Relaxed structures from a DFT study of these cases:
- bis(cyclopentadienyl)dihydridomolybdenum adsorbed on a full inhibitor layer of acetic acid (bound by AcOH + OH* → C2H3O2* + H2O; 5.4 per nm²) on amorphous Al2O3 with 7.2 OH per nm²
- the reaction [C2H3O2]* + MoCp2H2 → H* + [C2H3O2]MoH(C5H5)2* (MoCp2H2 = bis(cyclopentadienyl)dihydridomolybdenum) at a full inhibitor layer of acetic acid (bound by AcOH + OH* → C2H3O2* + H2O; 5.4 per nm²) on amorphous Al2O3 with 7.2 OH per nm²
- the reaction O-H* + MoCp2H2 → O-MoH2(C5H5)* + CpH (MoCp2H2 = bis(cyclopentadienyl)dihydridomolybdenum) at a full inhibitor layer of acetic acid (bound by AcOH + OH* → C2H3O2* + H2O; 5.4 per nm²) on amorphous Al2O3 with 7.2 OH per nm²
- bis(cyclopentadienyl)dihydridomolybdenum adsorbed on a full inhibitor layer of acetic acid (bound by AcOH + OH* → C2H3O2* + H2O; 5.4 per nm²), less one molecule per cell, on amorphous Al2O3 with 7.2 OH per nm²
- the reaction [C2H3O2]* + MoCp2H2 → H* + [C2H3O2]MoH(C5H5)2* (MoCp2H2 = bis(cyclopentadienyl)dihydridomolybdenum) at a full inhibitor layer of acetic acid (bound by AcOH + OH* → C2H3O2* + H2O; 5.4 per nm²), less one molecule per cell, on amorphous Al2O3 with 7.2 OH per nm²
- the reaction O-H* + MoCp2H2 → O-MoH2(C5H5)* + CpH (MoCp2H2 = bis(cyclopentadienyl)dihydridomolybdenum) at a full inhibitor layer of acetic acid (bound by AcOH + OH* → C2H3O2* + H2O; 5.4 per nm²), less one molecule per cell, on amorphous Al2O3 with 7.2 OH per nm²

They can include metastable forms and reference structures, such as a clean host or a free molecule. Learned potentials proposed many of the starting structures, and made any amorphous part.

A slab (Al36C22H38MoO67), relaxed in r2SCAN+rVV10 with the first 52 atoms held:
164
Lattice="10.3634 0 0 -0.0736 10.699 0 0 0 32.5" pbc="T T F"
H 0.559 4.656 6
H 9.607 0.713 6.199
H 5.632 10.403 6.731
O 0.467 5.129 6.829
O 9.748 10.666 6.761
H 9.216 6.821 7.071
O 5.081 10.394 7.52
H 5.85 3.325 7.611
H 1.074 0.032 7.696
O 8.667 6.339 7.703
O 9.895 2.857 7.856
O 7.309 9.059 7.923
O 7.394 1.112 8.008
O 5.21 2.731 8.013
O 2.407 3.369 8.13
Al 9.449 4.684 8.081
Al 1.776 5.05 8.104
O 2.843 6.349 8.106
Al 8.641 10.293 8.097
O 1.708 0.529 8.281
Al 1.059 2.227 8.485
Al 5.694 1.061 8.626
O 7.882 4.029 8.639
O 9.609 8.793 8.656
Al 8.473 2.212 8.85
Al 5.698 9.097 8.78
Al 8.071 7.672 8.858
O 3.776 9.044 9.201
Al 3.864 3.176 9.336
O 0.419 4.942 9.326
O 9.387 0.712 9.424
Al 3.141 7.388 9.432
O 4.031 1.361 9.509
O 6.329 7.542 9.528
Al 2.936 10.63 9.5
O 5.972 10.427 9.972
Al 6.879 4.149 10.114
O 0.801 2.328 10.245
O 5.134 4.168 10.174
Al 10.305 8.272 10.16
O 1.593 7.613 10.329
O 9.011 7.104 10.36
O 7.605 2.534 10.503
O 2.728 4.054 10.619
Al 0.226 0.58 10.739
O 4.096 6.629 10.674
Al 0.954 4.024 10.781
O 1.936 10.629 10.955
O 7.274 5.504 11.122
Al 5.875 6.843 11.183
O 9.971 9.604 11.252
Al 4.009 4.947 11.604
Al 5.897 10.146 11.621
Al 8.89 5.907 11.672
O 10.038 4.526 11.907
Al 8.075 1.894 12.084
Al 2.002 7.323 12.114
O 6.41 8.498 12.121
O 9.74 1.281 12.239
O 6.905 0.643 12.519
O 2.439 5.669 12.555
O 5.282 5.944 12.63
O 4.458 10.624 12.552
Al 2.581 10.47 12.681
O 0.339 7.503 12.754
O 4.428 3.64 12.891
Al 10.076 9.149 12.93
O 2.898 8.607 13.023
O 7.711 3.242 13.161
O 2.353 1.482 13.316
O 8.594 5.933 13.417
O 0.893 10.254 13.553
Al 0.457 1.274 13.717
Al 6.061 3.549 13.705
Al 9.488 4.315 13.781
Al 5.644 0.477 13.913
Al 6.947 8.611 13.852
O 8.721 8.589 13.938
Al 3.554 2.529 14.058
O 0.162 2.923 14.236
Al 2.137 5.389 14.282
Al 5.104 6.171 14.343
Al 9.693 6.962 14.431
O 5.317 2.077 14.481
O 0.438 5.535 14.6
O 5.496 7.88 14.587
Al 3.668 8.346 14.651
O 6.8 10.176 14.745
O 3.423 6.509 14.831
O 6.126 4.862 14.936
O 2.737 3.844 14.964
O 4.145 10.237 15.022
O 9.564 0.913 15.276
O 8.72 4.015 15.51
O 0.455 8.047 15.461
H 2.12 3.535 15.685
Al 8.125 10.659 15.81
O 3.291 1.341 15.916
Al 9.782 2.637 15.907
O 8.416 6.7 15.864
Al 7.53 5.157 16.011
O 2.502 8.626 16.038
C 3.835 0.255 16.081
C 1.337 8.209 16.33
H 8.243 7.517 16.371
O 0.986 2.969 16.758
O 7.26 1.047 16.927
O 8.31 9.23 16.886
O 5.545 6.518 17.14
H 4.487 9.422 17.406
C 4.162 10.459 17.428
O 8.874 2.428 17.569
H 5.072 0.393 17.734
H 1.056 0.528 17.698
O 6.913 4.858 17.671
C 7.785 1.847 17.781
C 1.653 2.574 17.83
C 1.04 7.958 17.771
C 5.869 5.615 17.914
H 0.269 7.197 17.875
H 3.355 10.6 18.142
H 0.673 8.883 18.226
C 8.393 9.336 18.211
O 2.6 3.211 18.255
H 1.944 7.656 18.296
C 1.179 1.3 18.461
H 8.274 7.242 18.656
H 6.744 8.101 18.702
H 6.034 2.416 18.82
O 8.891 10.3 18.759
H 0.193 1.451 18.895
H 4.334 4.552 18.882
C 7.803 8.181 18.957
C 7.045 2.077 19.053
H 9.504 4.134 19.119
H 1.868 0.975 19.237
C 5.091 5.297 19.151
H 1.689 4.973 19.394
H 4.574 6.185 19.509
H 6.974 1.125 19.582
H 7.553 2.81 19.673
C 9.86 4.878 19.816
H 5.727 4.874 19.927
C 0.848 5.336 19.965
H 7.934 8.319 20.026
H 2.486 2.953 20.61
C 9.065 5.628 20.723
H 8.003 5.514 20.873
C 0.873 6.366 20.962
H 0.279 1.478 21.191
H 1.726 6.946 21.276
C 9.898 6.538 21.418
C 1.957 2.941 21.552
C 0.778 2.177 21.841
Mo 0.296 4.397 21.913
H 9.578 7.228 22.181
H 9.11 3.955 22.411
C 2.31 3.685 22.724
H 3.157 4.342 22.84
C 0.424 2.455 23.192
H 0.057 5.278 23.322
H 9.937 2.049 23.715
C 1.361 3.369 23.73
H 1.341 3.777 24.726

A slab (Al36C22H38MoO67), relaxed in r2SCAN+rVV10 with the first 52 atoms held:
164
Lattice="10.3634 0 0 -0.0736 10.699 0 0 0 32.5" pbc="T T F"
H 0.559 4.656 6
H 9.607 0.713 6.199
H 5.632 10.403 6.731
O 0.467 5.129 6.829
O 9.748 10.666 6.761
H 9.216 6.821 7.071
O 5.081 10.394 7.52
H 5.85 3.325 7.611
H 1.074 0.032 7.696
O 8.667 6.339 7.703
O 9.895 2.857 7.856
O 7.309 9.059 7.923
O 7.394 1.112 8.008
O 5.21 2.731 8.013
O 2.407 3.369 8.13
Al 9.449 4.684 8.081
Al 1.776 5.05 8.104
O 2.843 6.349 8.106
Al 8.641 10.293 8.097
O 1.708 0.529 8.281
Al 1.059 2.227 8.485
Al 5.694 1.061 8.626
O 7.882 4.029 8.639
O 9.609 8.793 8.656
Al 8.473 2.212 8.85
Al 5.698 9.097 8.78
Al 8.071 7.672 8.858
O 3.776 9.044 9.201
Al 3.864 3.176 9.336
O 0.419 4.942 9.326
O 9.387 0.712 9.424
Al 3.141 7.388 9.432
O 4.031 1.361 9.509
O 6.329 7.542 9.528
Al 2.936 10.63 9.5
O 5.972 10.427 9.972
Al 6.879 4.149 10.114
O 0.801 2.328 10.245
O 5.134 4.168 10.174
Al 10.305 8.272 10.16
O 1.593 7.613 10.329
O 9.011 7.104 10.36
O 7.605 2.534 10.503
O 2.728 4.054 10.619
Al 0.226 0.58 10.739
O 4.096 6.629 10.674
Al 0.954 4.024 10.781
O 1.936 10.629 10.955
O 7.274 5.504 11.122
Al 5.875 6.843 11.183
O 9.971 9.604 11.252
Al 4.009 4.947 11.604
Al 5.89 10.151 11.625
Al 8.89 5.902 11.666
O 10.038 4.525 11.906
Al 8.072 1.898 12.087
Al 2.005 7.336 12.119
O 6.393 8.5 12.126
O 9.736 1.288 12.235
O 6.905 0.642 12.524
O 2.438 5.678 12.542
O 5.286 5.941 12.627
O 4.459 10.625 12.575
Al 2.575 10.477 12.685
O 0.342 7.513 12.764
O 4.429 3.642 12.896
Al 10.072 9.157 12.933
O 2.897 8.614 13.049
O 7.708 3.249 13.161
O 2.352 1.49 13.302
O 8.589 5.929 13.409
O 0.889 10.265 13.543
Al 0.454 1.282 13.714
Al 6.059 3.558 13.712
Al 9.485 4.314 13.78
Al 5.651 0.484 13.925
Al 6.935 8.615 13.855
O 8.706 8.589 13.922
Al 3.552 2.524 14.069
O 0.167 2.93 14.237
Al 2.132 5.382 14.26
Al 5.093 6.174 14.332
Al 9.675 6.966 14.418
O 5.33 2.084 14.489
O 0.435 5.545 14.591
O 5.492 7.878 14.607
Al 3.668 8.358 14.685
O 3.417 6.507 14.823
O 6.796 10.177 14.76
O 2.728 3.85 14.939
O 6.11 4.874 14.955
O 4.127 10.248 15.07
O 9.558 0.928 15.262
O 8.718 4.014 15.507
O 0.42 8.086 15.455
H 2.11 3.548 15.665
O 8.399 6.696 15.848
Al 8.145 10.648 15.81
O 3.274 1.404 15.864
Al 9.793 2.644 15.914
Al 7.527 5.15 16.013
C 3.772 0.302 16.082
O 2.474 8.568 16.067
C 1.394 7.903 16.221
H 8.215 7.518 16.347
O 0.987 3.046 16.75
O 8.344 9.182 16.841
O 7.31 0.985 16.997
H 0.486 6.226 17.178
O 5.611 6.569 17.331
C 1.316 6.912 17.333
H 2.256 6.36 17.403
H 4.251 9.496 17.521
C 3.978 10.546 17.47
O 8.904 2.425 17.573
O 6.991 4.867 17.697
H 4.902 0.449 17.806
C 7.847 1.808 17.82
C 1.649 3.062 17.896
O 2.614 3.795 18.04
H 3.207 0.062 18.122
C 5.999 5.652 18.052
C 8.801 9.291 18.078
H 1.175 7.444 18.279
H 8.656 7.178 18.46
O 9.4 10.28 18.464
H 0.785 1.208 18.597
H 6.124 2.333 18.927
C 1.169 2.149 18.986
C 8.481 8.127 18.971
C 7.15 2.015 19.121
H 4.586 4.577 19.18
H 3.381 7.84 19.246
H 7.413 8.165 19.203
H 1.113 9.373 19.251
C 5.365 5.324 19.369
H 0.338 2.637 19.502
H 7.114 1.062 19.652
H 1.973 1.986 19.702
H 7.663 2.764 19.716
H 2.451 5.409 19.749
H 10.179 5.971 19.832
H 4.89 6.205 19.796
H 9.066 8.183 19.888
H 6.091 4.902 20.062
C 3.01 8.434 20.067
C 1.807 9.217 20.061
C 1.872 5.572 20.643
C 0.472 5.87 20.68
C 3.666 8.624 21.328
C 1.741 9.883 21.318
Mo 1.658 7.575 21.631
H 4.604 8.192 21.64
H 0.948 10.542 21.63
C 2.337 5.426 21.99
C 0.086 5.902 22.049
H 0.187 8.265 22.072
C 2.875 9.527 22.084
H 3.336 5.169 22.302
H 9.46 6.115 22.42
C 1.221 5.625 22.846
H 3.088 9.862 23.086
H 1.81 7.834 23.283
H 1.24 5.595 23.923

A slab (Al36C12H26O67), relaxed in r2SCAN+rVV10 with the first 52 atoms held:
141
Lattice="10.3634 0 0 -0.0736 10.699 0 0 0 27.5" pbc="T T F"
H 0.559 4.656 6
H 9.607 0.713 6.199
H 5.632 10.403 6.731
O 0.467 5.129 6.829
O 9.748 10.666 6.761
H 9.216 6.821 7.071
O 5.081 10.394 7.52
H 5.85 3.325 7.611
H 1.074 0.032 7.696
O 8.667 6.339 7.703
O 9.895 2.857 7.856
O 7.309 9.059 7.923
O 7.394 1.112 8.008
O 5.21 2.731 8.013
O 2.407 3.369 8.13
Al 9.449 4.684 8.081
Al 1.776 5.05 8.104
O 2.843 6.349 8.106
Al 8.641 10.293 8.097
O 1.708 0.529 8.281
Al 1.059 2.227 8.485
Al 5.694 1.061 8.626
O 7.882 4.029 8.639
O 9.609 8.793 8.656
Al 8.473 2.212 8.85
Al 5.698 9.097 8.78
Al 8.071 7.672 8.858
O 3.776 9.044 9.201
Al 3.864 3.176 9.336
O 0.419 4.942 9.326
O 9.387 0.712 9.424
Al 3.141 7.388 9.432
O 4.031 1.361 9.509
O 6.329 7.542 9.528
Al 2.936 10.63 9.5
O 5.972 10.427 9.972
Al 6.879 4.149 10.114
O 0.801 2.328 10.245
O 5.134 4.168 10.174
Al 10.305 8.272 10.16
O 1.593 7.613 10.329
O 9.011 7.104 10.36
O 7.605 2.534 10.503
O 2.728 4.054 10.619
Al 0.226 0.58 10.739
O 4.096 6.629 10.674
Al 0.954 4.024 10.781
O 1.936 10.629 10.955
O 7.274 5.504 11.122
Al 5.875 6.843 11.183
O 9.971 9.604 11.252
Al 4.009 4.947 11.604
Al 5.891 10.151 11.624
Al 8.891 5.905 11.669
O 10.038 4.526 11.906
Al 8.073 1.896 12.085
Al 2.004 7.33 12.116
O 6.403 8.5 12.12
O 9.737 1.285 12.235
O 6.905 0.643 12.524
O 2.441 5.676 12.549
O 5.285 5.942 12.627
O 4.459 10.621 12.575
Al 2.575 10.475 12.685
O 0.339 7.504 12.756
O 4.428 3.64 12.895
Al 10.074 9.149 12.931
O 2.896 8.612 13.041
O 7.708 3.248 13.156
O 2.355 1.483 13.319
O 8.59 5.931 13.412
O 0.888 10.261 13.543
Al 0.451 1.276 13.718
Al 6.06 3.555 13.706
Al 9.482 4.312 13.78
Al 6.941 8.616 13.849
Al 5.649 0.482 13.926
O 8.714 8.586 13.934
Al 3.555 2.528 14.07
O 0.16 2.926 14.234
Al 2.136 5.385 14.271
Al 5.098 6.175 14.335
Al 9.685 6.957 14.428
O 5.329 2.083 14.487
O 0.438 5.538 14.598
O 5.492 7.883 14.589
Al 3.671 8.356 14.671
O 3.423 6.508 14.832
O 6.801 10.175 14.757
O 6.114 4.869 14.944
O 2.728 3.847 14.951
O 4.14 10.253 15.07
O 9.558 0.92 15.263
O 0.453 8.068 15.44
O 8.707 4.009 15.504
H 2.096 3.541 15.665
Al 8.147 10.638 15.81
O 3.293 1.395 15.901
Al 9.782 2.641 15.907
O 8.433 6.683 15.868
Al 7.521 5.154 16.017
C 3.791 0.29 16.096
O 2.496 8.592 16.058
H 8.225 7.51 16.346
C 1.387 7.997 16.268
O 0.975 3.031 16.739
O 8.352 9.182 16.85
O 7.306 0.975 16.993
O 5.721 6.583 17.172
C 1.246 7.22 17.534
H 4.329 9.47 17.5
C 3.996 10.503 17.479
O 8.897 2.417 17.571
H 2.08 6.517 17.616
H 0.306 6.675 17.552
O 6.954 4.826 17.696
C 7.837 1.803 17.814
H 4.865 0.449 17.863
C 1.586 3.052 17.913
C 5.985 5.669 17.959
C 8.724 9.278 18.119
H 3.116 10.643 18.106
O 2.447 3.879 18.154
H 0.861 1.079 18.435
H 1.308 7.906 18.383
H 8.599 7.167 18.529
O 9.323 10.244 18.555
C 1.181 2.003 18.911
H 6.106 2.346 18.9
H 4.405 4.74 18.996
H 7.209 8.108 19.025
C 8.301 8.117 18.975
C 7.128 2.022 19.107
C 5.218 5.439 19.22
H 0.321 2.374 19.473
H 7.084 1.072 19.643
H 1.999 1.834 19.608
H 4.769 6.37 19.561
H 7.636 2.773 19.703
H 5.851 5.004 19.993
H 8.722 8.213 19.972

A slab (Al36C12H26O67), relaxed in r2SCAN+rVV10 with the first 52 atoms held:
141
Lattice="10.3634 0 0 -0.0736 10.699 0 0 0 27.5" pbc="T T F"
H 0.559 4.656 6
H 9.607 0.713 6.199
H 5.632 10.403 6.731
O 0.467 5.129 6.829
O 9.748 10.666 6.761
H 9.216 6.821 7.071
O 5.081 10.394 7.52
H 5.85 3.325 7.611
H 1.074 0.032 7.696
O 8.667 6.339 7.703
O 9.895 2.857 7.856
O 7.309 9.059 7.923
O 7.394 1.112 8.008
O 5.21 2.731 8.013
O 2.407 3.369 8.13
Al 9.449 4.684 8.081
Al 1.776 5.05 8.104
O 2.843 6.349 8.106
Al 8.641 10.293 8.097
O 1.708 0.529 8.281
Al 1.059 2.227 8.485
Al 5.694 1.061 8.626
O 7.882 4.029 8.639
O 9.609 8.793 8.656
Al 8.473 2.212 8.85
Al 5.698 9.097 8.78
Al 8.071 7.672 8.858
O 3.776 9.044 9.201
Al 3.864 3.176 9.336
O 0.419 4.942 9.326
O 9.387 0.712 9.424
Al 3.141 7.388 9.432
O 4.031 1.361 9.509
O 6.329 7.542 9.528
Al 2.936 10.63 9.5
O 5.972 10.427 9.972
Al 6.879 4.149 10.114
O 0.801 2.328 10.245
O 5.134 4.168 10.174
Al 10.305 8.272 10.16
O 1.593 7.613 10.329
O 9.011 7.104 10.36
O 7.605 2.534 10.503
O 2.728 4.054 10.619
Al 0.226 0.58 10.739
O 4.096 6.629 10.674
Al 0.954 4.024 10.781
O 1.936 10.629 10.955
O 7.274 5.504 11.122
Al 5.875 6.843 11.183
O 9.971 9.604 11.252
Al 4.009 4.947 11.604
Al 5.893 10.156 11.625
Al 8.891 5.903 11.667
O 10.044 4.53 11.911
Al 8.079 1.902 12.085
Al 2.01 7.333 12.12
O 6.401 8.499 12.111
O 9.744 1.29 12.235
O 6.913 0.646 12.52
O 2.447 5.676 12.563
O 5.282 5.94 12.631
O 4.463 10.633 12.58
Al 2.578 10.491 12.681
O 0.348 7.512 12.765
O 4.447 3.614 12.855
Al 10.08 9.159 12.934
O 2.899 8.628 13.034
O 7.721 3.261 13.154
O 2.354 1.505 13.315
O 8.597 5.937 13.412
O 0.892 10.274 13.551
Al 0.459 1.292 13.717
Al 6.065 3.572 13.687
Al 9.482 4.316 13.785
Al 6.941 8.606 13.835
Al 5.663 0.494 13.923
O 8.716 8.588 13.93
Al 3.573 2.532 14.076
O 0.144 2.926 14.254
Al 2.141 5.393 14.289
Al 5.076 6.185 14.336
Al 9.694 6.965 14.422
O 5.36 2.098 14.483
O 0.441 5.539 14.615
O 5.485 7.89 14.577
Al 3.669 8.38 14.667
O 6.793 10.157 14.738
O 3.407 6.547 14.843
O 6.103 4.883 14.941
O 2.87 3.913 14.964
O 4.148 10.275 15.087
O 9.511 0.913 15.257
O 0.451 8.076 15.44
O 8.694 4.03 15.509
Al 8.12 10.613 15.808
O 3.325 1.454 15.859
Al 9.706 2.617 15.903
O 8.433 6.697 15.866
H 2.757 3.861 15.967
Al 7.509 5.179 16.006
O 2.489 8.637 16.046
C 3.775 0.334 16.083
H 8.24 7.527 16.349
C 1.367 8.091 16.288
O 0.83 2.867 16.862
O 8.362 9.175 16.864
O 7.201 0.892 16.98
O 5.684 6.636 17.166
O 8.721 2.411 17.534
O 2.485 4.161 17.518
H 4.266 9.55 17.545
C 3.869 10.559 17.49
C 1.178 7.481 17.638
C 1.355 3.68 17.702
O 6.934 4.887 17.692
H 0.258 6.903 17.671
C 7.68 1.772 17.777
C 5.958 5.724 17.948
H 2.035 6.841 17.858
H 4.633 0.558 17.966
H 2.912 10.628 18.008
C 8.7 9.305 18.141
H 1.145 8.278 18.386
H 9.967 4.451 18.647
H 8.494 7.198 18.563
O 9.287 10.279 18.571
H 5.939 2.418 18.779
C 0.567 4.025 18.937
H 4.328 4.847 18.938
C 6.925 2.025 19.039
C 8.247 8.163 19.009
H 7.157 8.202 19.077
C 5.18 5.483 19.204
H 0.338 3.108 19.483
H 6.788 1.082 19.57
H 1.118 4.719 19.567
H 4.782 6.423 19.582
H 7.447 2.747 19.659
H 5.78 4.979 19.959
H 8.683 8.246 20.001

A slab (Al36C22H38MoO67), relaxed in r2SCAN+rVV10 with the first 52 atoms held:
164
Lattice="10.3634 0 0 -0.0736 10.699 0 0 0 32.5" pbc="T T F"
H 0.559 4.656 6
H 9.607 0.713 6.199
H 5.632 10.403 6.731
O 0.467 5.129 6.829
O 9.748 10.666 6.761
H 9.216 6.821 7.071
O 5.081 10.394 7.52
H 5.85 3.325 7.611
H 1.074 0.032 7.696
O 8.667 6.339 7.703
O 9.895 2.857 7.856
O 7.309 9.059 7.923
O 7.394 1.112 8.008
O 5.21 2.731 8.013
O 2.407 3.369 8.13
Al 9.449 4.684 8.081
Al 1.776 5.05 8.104
O 2.843 6.349 8.106
Al 8.641 10.293 8.097
O 1.708 0.529 8.281
Al 1.059 2.227 8.485
Al 5.694 1.061 8.626
O 7.882 4.029 8.639
O 9.609 8.793 8.656
Al 8.473 2.212 8.85
Al 5.698 9.097 8.78
Al 8.071 7.672 8.858
O 3.776 9.044 9.201
Al 3.864 3.176 9.336
O 0.419 4.942 9.326
O 9.387 0.712 9.424
Al 3.141 7.388 9.432
O 4.031 1.361 9.509
O 6.329 7.542 9.528
Al 2.936 10.63 9.5
O 5.972 10.427 9.972
Al 6.879 4.149 10.114
O 0.801 2.328 10.245
O 5.134 4.168 10.174
Al 10.305 8.272 10.16
O 1.593 7.613 10.329
O 9.011 7.104 10.36
O 7.605 2.534 10.503
O 2.728 4.054 10.619
Al 0.226 0.58 10.739
O 4.096 6.629 10.674
Al 0.954 4.024 10.781
O 1.936 10.629 10.955
O 7.274 5.504 11.122
Al 5.875 6.843 11.183
O 9.971 9.604 11.252
Al 4.009 4.947 11.604
Al 5.917 10.155 11.629
Al 8.877 5.892 11.669
O 10.03 4.547 11.905
Al 8.096 1.909 12.091
Al 2.099 7.342 12.091
O 6.423 8.495 12.128
O 9.752 1.277 12.232
O 6.945 0.64 12.524
O 2.467 5.675 12.555
O 5.29 5.926 12.623
O 4.486 10.654 12.567
Al 2.6 10.506 12.679
O 4.428 3.59 12.831
O 0.452 7.582 12.776
Al 10.093 9.214 12.929
O 2.976 8.634 12.984
O 7.725 3.284 13.153
O 2.344 1.522 13.305
O 8.621 5.995 13.456
O 0.921 10.279 13.562
Al 0.449 1.301 13.733
Al 6.039 3.536 13.65
Al 9.406 4.322 13.849
Al 5.695 0.466 13.932
O 8.773 8.546 13.925
Al 6.984 8.578 13.862
Al 3.58 2.51 14.086
O 0.082 2.939 14.238
Al 9.902 6.988 14.237
Al 2.181 5.355 14.278
Al 5.113 6.147 14.338
O 5.366 2.069 14.46
O 0.47 5.505 14.558
O 5.534 7.844 14.595
Al 3.72 8.366 14.629
O 6.837 10.138 14.749
O 3.437 6.535 14.823
O 6.035 4.785 14.928
O 2.905 3.901 14.987
O 4.187 10.243 15.053
O 9.506 0.908 15.194
O 8.644 4.032 15.606
O 0.338 7.834 15.654
O 3.316 1.405 15.819
O 2.36 8.686 15.793
Al 8.209 10.522 15.81
Al 9.71 2.597 15.915
C 3.781 0.292 16.049
H 2.803 3.858 15.997
C 1.449 7.923 16.238
Al 7.153 4.638 16.315
O 0.904 2.848 16.705
O 8.55 9.022 16.689
O 7.091 6.186 17.099
O 7.484 0.66 17.203
O 6.3 3.446 17.343
H 2.748 6.771 17.446
C 3.9 10.496 17.429
C 1.727 7.159 17.482
H 3.854 9.414 17.483
O 8.964 2.262 17.615
O 2.642 3.815 17.602
H 1.011 6.355 17.627
H 5.003 0.076 17.693
C 1.682 3.032 17.704
H 5.655 8.153 17.719
C 9.336 9.073 17.73
C 8.141 1.407 18.007
H 4.669 6.06 17.958
O 10.079 10.024 17.963
H 3.275 0.277 18.11
H 9.235 6.962 18.101
H 1.672 7.858 18.322
C 6.245 3.623 18.634
Mo 6.081 6.757 18.551
H 1.122 1.243 18.723
C 9.227 7.898 18.653
H 4.96 1.927 18.864
C 1.403 2.27 18.965
H 4.22 3.482 19.144
H 8.247 7.964 19.133
O 7.044 4.335 19.25
C 5.129 2.899 19.322
H 9.993 7.927 19.423
C 7.955 1.209 19.473
H 0.536 2.72 19.456
H 4.268 9.122 19.547
H 2.251 2.307 19.646
H 1.536 5.033 19.64
H 6.984 0.773 19.693
H 8.734 0.503 19.775
H 9.2 5.12 19.773
H 3.236 6.682 19.853
C 4.786 8.258 19.927
H 8.109 2.142 20.01
C 4.239 6.982 20.102
C 6.162 8.215 20.292
H 6.826 9.065 20.311
H 5.321 2.802 20.389
C 9.926 4.893 20.541
C 0.99 5.34 20.543
C 5.255 6.116 20.574
H 1.062 6.436 20.574
C 6.46 6.877 20.72
H 5.137 5.072 20.804
H 7.396 6.512 21.114
C 9.708 4.147 21.643
C 1.554 4.729 21.785
H 8.764 3.696 21.922
H 2.578 4.855 22.109
C 0.579 4.043 22.414
H 0.681 3.502 23.345

A slab (Al36C17H32MoO67), relaxed in r2SCAN+rVV10 with the first 52 atoms held:
153
Lattice="10.3634 0 0 -0.0736 10.699 0 0 0 32.5" pbc="T T F"
H 0.559 4.656 6
H 9.607 0.713 6.199
H 5.632 10.403 6.731
O 0.467 5.129 6.829
O 9.748 10.666 6.761
H 9.216 6.821 7.071
O 5.081 10.394 7.52
H 5.85 3.325 7.611
H 1.074 0.032 7.696
O 8.667 6.339 7.703
O 9.895 2.857 7.856
O 7.309 9.059 7.923
O 7.394 1.112 8.008
O 5.21 2.731 8.013
O 2.407 3.369 8.13
Al 9.449 4.684 8.081
Al 1.776 5.05 8.104
O 2.843 6.349 8.106
Al 8.641 10.293 8.097
O 1.708 0.529 8.281
Al 1.059 2.227 8.485
Al 5.694 1.061 8.626
O 7.882 4.029 8.639
O 9.609 8.793 8.656
Al 8.473 2.212 8.85
Al 5.698 9.097 8.78
Al 8.071 7.672 8.858
O 3.776 9.044 9.201
Al 3.864 3.176 9.336
O 0.419 4.942 9.326
O 9.387 0.712 9.424
Al 3.141 7.388 9.432
O 4.031 1.361 9.509
O 6.329 7.542 9.528
Al 2.936 10.63 9.5
O 5.972 10.427 9.972
Al 6.879 4.149 10.114
O 0.801 2.328 10.245
O 5.134 4.168 10.174
Al 10.305 8.272 10.16
O 1.593 7.613 10.329
O 9.011 7.104 10.36
O 7.605 2.534 10.503
O 2.728 4.054 10.619
Al 0.226 0.58 10.739
O 4.096 6.629 10.674
Al 0.954 4.024 10.781
O 1.936 10.629 10.955
O 7.274 5.504 11.122
Al 5.875 6.843 11.183
O 9.971 9.604 11.252
Al 4.009 4.947 11.604
Al 5.919 10.159 11.633
Al 8.878 5.89 11.669
O 10.033 4.545 11.908
Al 8.101 1.905 12.089
Al 2.103 7.348 12.09
O 6.428 8.493 12.122
O 9.76 1.283 12.233
O 6.951 0.639 12.531
O 2.467 5.681 12.549
O 5.283 5.93 12.618
O 4.493 10.655 12.583
Al 2.603 10.504 12.679
O 4.439 3.588 12.831
O 0.454 7.586 12.778
Al 10.091 9.215 12.932
O 2.983 8.639 12.98
O 7.741 3.281 13.148
O 2.351 1.516 13.307
O 8.624 6 13.452
Al 6.055 3.536 13.639
O 0.919 10.279 13.565
Al 0.453 1.302 13.736
Al 9.424 4.322 13.846
Al 5.705 0.462 13.95
O 8.778 8.545 13.946
Al 6.986 8.562 13.853
Al 3.588 2.508 14.084
Al 9.907 6.988 14.24
O 0.094 2.934 14.265
Al 2.179 5.37 14.273
Al 5.098 6.145 14.332
O 5.384 2.076 14.465
O 0.467 5.499 14.55
O 5.534 7.837 14.592
Al 3.714 8.368 14.637
O 6.845 10.11 14.745
O 3.427 6.544 14.823
O 6.069 4.806 14.89
O 2.881 3.895 14.956
O 4.203 10.252 15.088
O 9.483 0.905 15.181
O 8.649 4.047 15.59
O 0.327 7.803 15.672
O 2.33 8.72 15.746
O 3.335 1.429 15.818
Al 8.203 10.511 15.817
Al 9.657 2.575 15.911
H 2.672 3.916 15.95
C 3.761 0.3 16.062
Al 7.178 4.699 16.278
C 1.409 8.02 16.269
O 8.687 9.145 16.83
O 0.779 2.845 16.862
O 7.328 0.668 17.112
O 7.212 6.209 17.125
O 6.367 3.499 17.382
O 2.167 4.463 17.368
O 4.768 5.04 17.411
H 4.742 7.701 17.5
H 3.962 9.435 17.504
C 3.754 10.499 17.457
O 8.775 2.284 17.554
C 1.128 3.836 17.601
H 2.603 6.934 17.598
C 1.653 7.474 17.624
C 5.214 3.945 17.789
H 4.677 0.317 17.916
C 7.895 1.478 17.916
H 0.852 6.819 17.94
C 9.422 9.378 17.89
H 2.915 0.073 17.989
O 10.114 10.384 18.017
H 3.733 2.485 18.071
H 1.758 8.313 18.313
H 6.813 8.278 18.323
H 9.715 4.694 18.408
Mo 5.935 6.863 18.364
H 9.065 7.376 18.611
C 4.422 3.056 18.696
C 0.266 4.219 18.776
C 9.318 8.363 18.993
H 5.063 2.367 19.24
H 10.323 3.329 19.323
C 7.558 1.401 19.368
H 3.819 3.652 19.376
H 0.798 4.915 19.421
H 6.643 0.837 19.532
H 3.39 5.881 19.539
H 10.223 8.364 19.596
H 3.539 8.549 19.561
H 8.481 8.674 19.621
H 7.492 2.401 19.794
C 4.245 6.462 19.845
H 8.388 0.879 19.85
C 4.32 7.875 19.868
C 5.61 8.26 20.249
C 5.518 5.945 20.285
H 5.977 9.271 20.308
H 5.76 4.914 20.49
C 6.379 7.08 20.508
H 7.393 7.05 20.876
